Relaxed surfaces of InGa7As8 (F-43m)

Miller indices refer to the conventional cell with roughly a = 11.6 Å. A slab's termination, or an adsorbate's site, needn't be the most stable one. Unless it was free, the lattice is the bulk crystal's, which may come from another functional.

A (110) slab (16 As, 14 Ga and 2 In atoms), relaxed in RPBE with the first 16 atoms held:
32
Lattice="8.2946 0 0 0 11.7303 0 0 0 20.6383" pbc="T T F"
Ga 2.075 2.933 9.243
Ga 6.22 2.933 9.243
As 4.147 4.344 9.166
As 0 4.399 9.244
Ga 2.073 8.798 9.245
Ga 6.222 8.798 9.245
As 4.147 10.264 9.244
As 0 10.209 9.321
Ga 4.147 0 11.317
As 2.074 1.466 11.317
As 6.221 1.466 11.317
Ga 0 5.867 11.317
In 4.147 5.865 11.317
As 1.996 7.386 11.317
As 6.298 7.386 11.317
Ga 0 11.729 11.317
As 2.191 1.778 6.971
As 6.103 1.778 6.971
As 2.073 7.54 7.037
As 6.222 7.54 7.037
In 0 0.444 7.55
Ga 4.147 0.47 7.678
Ga 0 6.323 7.686
Ga 4.147 6.313 7.67
Ga 2.075 3.355 12.929
Ga 6.219 3.355 12.929
Ga 2.045 9.296 12.896
Ga 6.25 9.296 12.896
As 0 4.609 13.528
As 4.147 10.48 13.53
As 0 10.539 13.574
As 4.147 4.485 13.691

A (110) slab (16 As, 14 Ga and 2 In atoms), relaxed in RPBE with the first 16 atoms held:
32
Lattice="8.2946 0 0 0 11.7303 0 0 0 20.6383" pbc="T T F"
As 2.191 1.778 5.721
As 6.103 1.778 5.721
As 2.073 7.54 5.787
As 6.222 7.54 5.787
In 0 0.444 6.3
Ga 4.147 0.47 6.428
Ga 0 6.323 6.436
Ga 4.147 6.313 6.42
As 4.147 4.344 7.916
Ga 2.075 2.933 7.993
Ga 6.22 2.933 7.993
As 0 4.399 7.994
Ga 2.073 8.798 7.995
Ga 6.222 8.798 7.995
As 4.147 10.264 7.994
As 0 10.209 8.071
As 2.073 1.438 10.039
As 6.222 1.438 10.039
Ga 0 5.841 10.134
As 2 7.38 10.094
As 6.295 7.38 10.094
Ga 0 11.699 10.148
Ga 4.147 11.698 10.116
In 4.147 5.795 10.239
Ga 2.07 3.28 11.698
Ga 6.225 3.28 11.698
Ga 2.044 9.279 11.678
Ga 6.251 9.279 11.678
As 0 4.547 12.308
As 4.147 10.462 12.322
As 0 10.515 12.385
As 4.147 4.359 12.545

A (110) slab with H added as an adsorbate (16 As, 14 Ga, 1 H and 2 In atoms), relaxed in RPBE with the first 16 atoms held:
33
Lattice="8.2946 0 0 0 11.7303 0 0 0 20.6383" pbc="T T F"
As 2.191 1.778 5.721
As 6.103 1.778 5.721
As 2.073 7.54 5.787
As 6.222 7.54 5.787
In 0 0.444 6.3
Ga 4.147 0.47 6.428
Ga 0 6.323 6.436
Ga 4.147 6.313 6.42
As 4.147 4.344 7.916
Ga 2.075 2.933 7.993
Ga 6.22 2.933 7.993
As 0 4.399 7.994
Ga 2.073 8.798 7.995
Ga 6.222 8.798 7.995
As 4.147 10.264 7.994
As 0 10.209 8.071
As 2.089 1.374 10.015
As 6.207 1.376 10.015
Ga 0.001 5.94 10.028
As 2.034 7.378 10.115
As 6.262 7.378 10.117
Ga 4.148 11.63 10.124
Ga 0.001 11.648 10.183
In 4.148 5.734 10.26
Ga 2.049 9.248 11.735
Ga 6.243 9.25 11.734
Ga 2.248 3.049 11.81
Ga 6.041 3.045 11.813
As 8.291 4.216 11.929
As 4.145 10.441 12.363
As 8.293 10.475 12.432
As 4.146 4.341 12.658
H 8.293 5.077 13.193

A (110) slab with H added as an adsorbate (16 As, 14 Ga, 1 H and 2 In atoms), relaxed in RPBE with the first 16 atoms held:
33
Lattice="8.2946 0 0 0 11.7303 0 0 0 20.6383" pbc="T T F"
As 2.191 1.778 5.721
As 6.103 1.778 5.721
As 2.073 7.54 5.787
As 6.222 7.54 5.787
In 0 0.444 6.3
Ga 4.147 0.47 6.428
Ga 0 6.323 6.436
Ga 4.147 6.313 6.42
As 4.147 4.344 7.916
Ga 2.075 2.933 7.993
Ga 6.22 2.933 7.993
As 0 4.399 7.994
Ga 2.073 8.798 7.995
Ga 6.222 8.798 7.995
As 4.147 10.264 7.994
As 0 10.209 8.071
Ga 4.148 0.04 10.05
As 2.051 1.43 10.044
As 6.244 1.43 10.043
Ga 0 5.788 10.122
As 1.982 7.343 10.084
As 6.313 7.343 10.085
In 4.148 5.769 10.246
Ga 0 11.656 10.179
Ga 2.073 3.272 11.703
Ga 6.222 3.272 11.702
Ga 1.846 9.023 11.879
Ga 6.444 9.029 11.874
As 4.145 10.093 11.973
As 0 4.533 12.319
As 8.294 10.515 12.489
As 4.147 4.354 12.561
H 4.147 10.999 13.205

A (110) slab with H added as an adsorbate (16 As, 14 Ga, 1 H and 2 In atoms), relaxed in RPBE with the first 16 atoms held:
33
Lattice="8.2946 0 0 0 11.7303 0 0 0 20.6383" pbc="T T F"
As 4.147 4.485 5.698
As 0 10.539 5.814
As 0 4.609 5.861
As 4.147 10.48 5.859
Ga 2.075 3.355 6.46
Ga 6.219 3.355 6.46
Ga 2.045 9.296 6.492
Ga 6.25 9.296 6.492
Ga 4.147 0 8.071
As 2.074 1.466 8.071
As 6.221 1.466 8.071
Ga 0 5.867 8.071
In 4.147 5.865 8.071
As 1.996 7.386 8.071
As 6.298 7.386 8.071
Ga 0 11.729 8.071
As 8.282 4.324 10.104
Ga 2.068 8.843 10.139
As 8.266 10.215 10.098
Ga 2.122 2.875 10.239
Ga 6.176 2.863 10.211
Ga 6.214 8.716 10.24
As 4.166 10.256 10.165
As 4.16 4.355 10.274
Ga 8.13 6.197 11.669
Ga 4.149 0.437 11.766
In 8.291 0.421 11.879
As 2.088 7.167 12.057
Ga 4.356 5.904 12.295
As 2.189 1.732 12.501
As 6.105 1.745 12.488
As 6.3 7.53 12.487
H 1.859 8.094 13.251

A (110) slab with H added as an adsorbate (16 As, 14 Ga, 1 H and 2 In atoms), relaxed in RPBE with the first 16 atoms held:
33
Lattice="8.2946 0 0 0 11.7303 0 0 0 20.6383" pbc="T T F"
As 4.147 4.485 5.698
As 0 10.539 5.814
As 0 4.609 5.861
As 4.147 10.48 5.859
Ga 2.075 3.355 6.46
Ga 6.219 3.355 6.46
Ga 2.045 9.296 6.492
Ga 6.25 9.296 6.492
Ga 4.147 0 8.071
As 2.074 1.466 8.071
As 6.221 1.466 8.071
Ga 0 5.867 8.071
In 4.147 5.865 8.071
As 1.996 7.386 8.071
As 6.298 7.386 8.071
Ga 0 11.729 8.071
Ga 6.237 2.942 10.15
As 4.128 10.218 10.107
As 0.024 4.37 10.153
Ga 2.002 8.788 10.177
Ga 6.283 8.8 10.205
As 0.003 10.3 10.16
Ga 2.049 2.805 10.263
As 4.124 4.307 10.268
Ga 4.011 0.351 11.7
Ga 4.15 6.311 11.71
Ga 8.293 6.301 11.711
As 6.216 1.352 12.128
As 2.067 7.521 12.367
As 6.227 7.516 12.382
As 2.262 1.752 12.563
In 0.263 11.623 12.561
H 5.868 2.321 13.259

A (110) slab with H added as an adsorbate (16 As, 14 Ga, 1 H and 2 In atoms), relaxed in RPBE with the first 16 atoms held:
33
Lattice="8.2946 0 0 0 11.7303 0 0 0 20.6383" pbc="T T F"
As 2.191 1.778 5.721
As 6.103 1.778 5.721
As 2.073 7.54 5.787
As 6.222 7.54 5.787
In 0 0.444 6.3
Ga 4.147 0.47 6.428
Ga 0 6.323 6.436
Ga 4.147 6.313 6.42
As 4.147 4.344 7.916
Ga 2.075 2.933 7.993
Ga 6.22 2.933 7.993
As 0 4.399 7.994
Ga 2.073 8.798 7.995
Ga 6.222 8.798 7.995
As 4.147 10.264 7.994
As 0 10.209 8.071
As 2.065 1.422 10.029
As 6.198 1.427 10.026
Ga 0.051 5.853 10.131
As 2.047 7.392 10.077
As 6.319 7.367 10.104
Ga 4.152 11.674 10.105
In 4.181 5.765 10.243
Ga 8.262 11.685 10.164
Ga 2.155 3.268 11.65
Ga 2.059 9.276 11.674
Ga 6.257 9.268 11.684
Ga 5.87 2.87 12.062
As 4.158 10.465 12.323
As 0.404 4.778 12.397
As 0.008 10.502 12.396
H 7.472 3.645 12.456
As 4.047 4.434 12.615

A (110) slab (16 As, 14 Ga and 2 In atoms), relaxed in RPBE with the first 16 atoms held:
32
Lattice="8.2946 0 0 0 11.7303 0 0 0 20.6383" pbc="T T F"
As 4.147 4.485 5.698
As 0 10.539 5.814
As 0 4.609 5.861
As 4.147 10.48 5.859
Ga 2.075 3.355 6.46
Ga 6.219 3.355 6.46
Ga 2.045 9.296 6.492
Ga 6.25 9.296 6.492
Ga 4.147 0 8.071
As 2.074 1.466 8.071
As 6.221 1.466 8.071
Ga 0 5.867 8.071
In 4.147 5.865 8.071
As 1.996 7.386 8.071
As 6.298 7.386 8.071
Ga 0 11.729 8.071
As 0 4.361 10.134
As -0.001 10.206 10.095
As 4.147 10.261 10.145
Ga 2.07 2.868 10.235
Ga 6.225 2.869 10.233
As 4.147 4.307 10.245
Ga 2.072 8.773 10.209
Ga 6.221 8.773 10.211
Ga 4.15 0.429 11.749
Ga 0.001 6.273 11.705
Ga 4.145 6.27 11.737
In 0 0.4 11.891
As 2.069 7.491 12.386
As 6.223 7.486 12.385
As 2.191 1.725 12.492
As 6.107 1.729 12.492
